Relaxed structures: P-4m2 AlInP2(112) [zincblende (110)] on F-43m BeTe(110)

1 cell of AlInP2(112) on 2 of BeTe(110), with [1-10] along [001]; the film is strained by −0.2% and −0.5% in the plane and +0.3% along its normal. The learned potential PET-MAD placed the film on the substrate, for up to three pairs of terminations. DFT then relaxed up to 6 Å on each side of the interface, with the rest of the substrate held and the rest of the film rigid, and the same atoms of each slab alone.

The interface (9 Al, 20 Be, 9 In, 18 P and 20 Te atoms), relaxed in r2SCAN+rVV10:
76
Lattice="0 5.6448 0 -7.983 0 0 0 0 50.4" pbc="T T F"
Te -7.978 1.301 7.004
Te -3.986 1.301 7.004
Be -5.982 2.413 7.645
Be -1.99 2.413 7.645
Be -7.981 0.013 9.086
Be -3.989 0.013 9.086
Te -5.985 4.237 9.168
Te -1.993 4.237 9.168
Te -7.981 1.399 11.133
Te -3.989 1.399 11.133
Be -5.985 2.812 11.159
Be -1.994 2.812 11.159
Be -3.991 0 13.129
Be 0 0 13.129
Te -5.987 4.234 13.129
Te -1.996 4.234 13.129
Te -3.991 1.411 15.125
Te 0 1.411 15.125
Be -5.987 2.822 15.125
Be -1.996 2.822 15.125
Be -3.991 0 17.121
Be 0 0 17.121
Te -5.987 4.234 17.121
Te -1.996 4.234 17.121
Te -3.991 1.411 19.116
Te 0 1.411 19.116
Be -5.987 2.822 19.116
Be -1.996 2.822 19.116
Be -3.992 0.007 21.118
Be -0.004 0.002 21.109
Te -5.989 4.243 21.094
Te -1.999 4.237 21.089
Te -4.001 1.416 23.122
Te 0.001 1.413 23.103
Be -5.992 2.812 23.056
Be -2 2.825 23.068
Te -5.989 4.208 25.042
Te -2.004 4.325 24.988
Be -4.033 0.035 25.18
Be -7.953 0.053 25.166
P -7.895 1.242 26.94
P -4.102 1.103 27.036
In -2.047 2.55 27.16
Al -5.959 2.563 27.159
P -5.909 4.032 29.007
Al -4.008 5.449 29.04
In -0.018 5.451 29.023
P -2.107 4.033 29.185
P -3.927 1.204 30.977
In -6.017 2.616 31.097
Al -2.02 2.619 31.091
P -0.118 1.193 31.151
P -1.932 4.025 33.002
In -4.016 5.449 33.094
Al -0.032 5.45 33.088
P -6.11 4.037 33.181
P -7.93 1.203 35.013
Al -6.031 2.627 35.099
In -2.032 2.626 35.105
P -4.125 1.214 35.191
P -5.946 4.025 37.023
Al -4.046 5.45 37.109
In -0.047 5.449 37.116
P -2.141 4.037 37.202
P -3.954 1.166 39.06
In -6.032 2.603 39.093
Al -2.06 2.611 39.094
P -0.147 1.193 39.233
P -1.973 4.043 41.01
P -6.144 4.014 41.21
Al -0.057 5.437 41.19
In -4.066 5.452 41.239
Al -6.09 2.203 42.691
In -2.034 2.241 42.73
P -7.954 0.949 43.256
P -4.163 1.147 43.424

The strained slab of P-4m2 AlInP2(112) [zincblende (110)] alone (9 Al, 9 In and 18 P atoms), relaxed in r2SCAN+rVV10:
36
Lattice="0 5.6448 0 -7.983 0 0 0 0 30.24" pbc="T T F"
P -7.892 1.152 6.786
P -4.127 0.946 6.95
Al -5.976 2.213 7.541
In -2.052 2.238 7.457
P -5.917 4.028 9.015
Al -4.016 5.452 9.024
In -0.023 5.457 8.965
P -2.111 4.04 9.196
P -3.93 1.194 10.994
In -6.03 2.605 11.128
Al -2.018 2.614 11.116
P -0.126 1.168 11.15
P -1.937 4.026 13.019
In -4.021 5.449 13.112
Al -0.037 5.451 13.105
P -6.115 4.037 13.198
P -7.935 1.204 15.03
Al -6.036 2.628 15.116
In -2.037 2.627 15.122
P -4.13 1.215 15.209
P -5.951 4.026 17.041
In -0.052 5.449 17.133
Al -4.051 5.451 17.127
P -2.146 4.037 17.219
P -3.959 1.167 19.077
In -6.037 2.604 19.11
Al -2.065 2.612 19.111
P -0.152 1.193 19.25
P -1.978 4.044 21.027
P -6.149 4.015 21.227
Al -0.062 5.437 21.207
In -4.071 5.452 21.256
Al -6.095 2.203 22.708
In -2.039 2.242 22.747
P -7.959 0.949 23.273
P -4.168 1.147 23.441
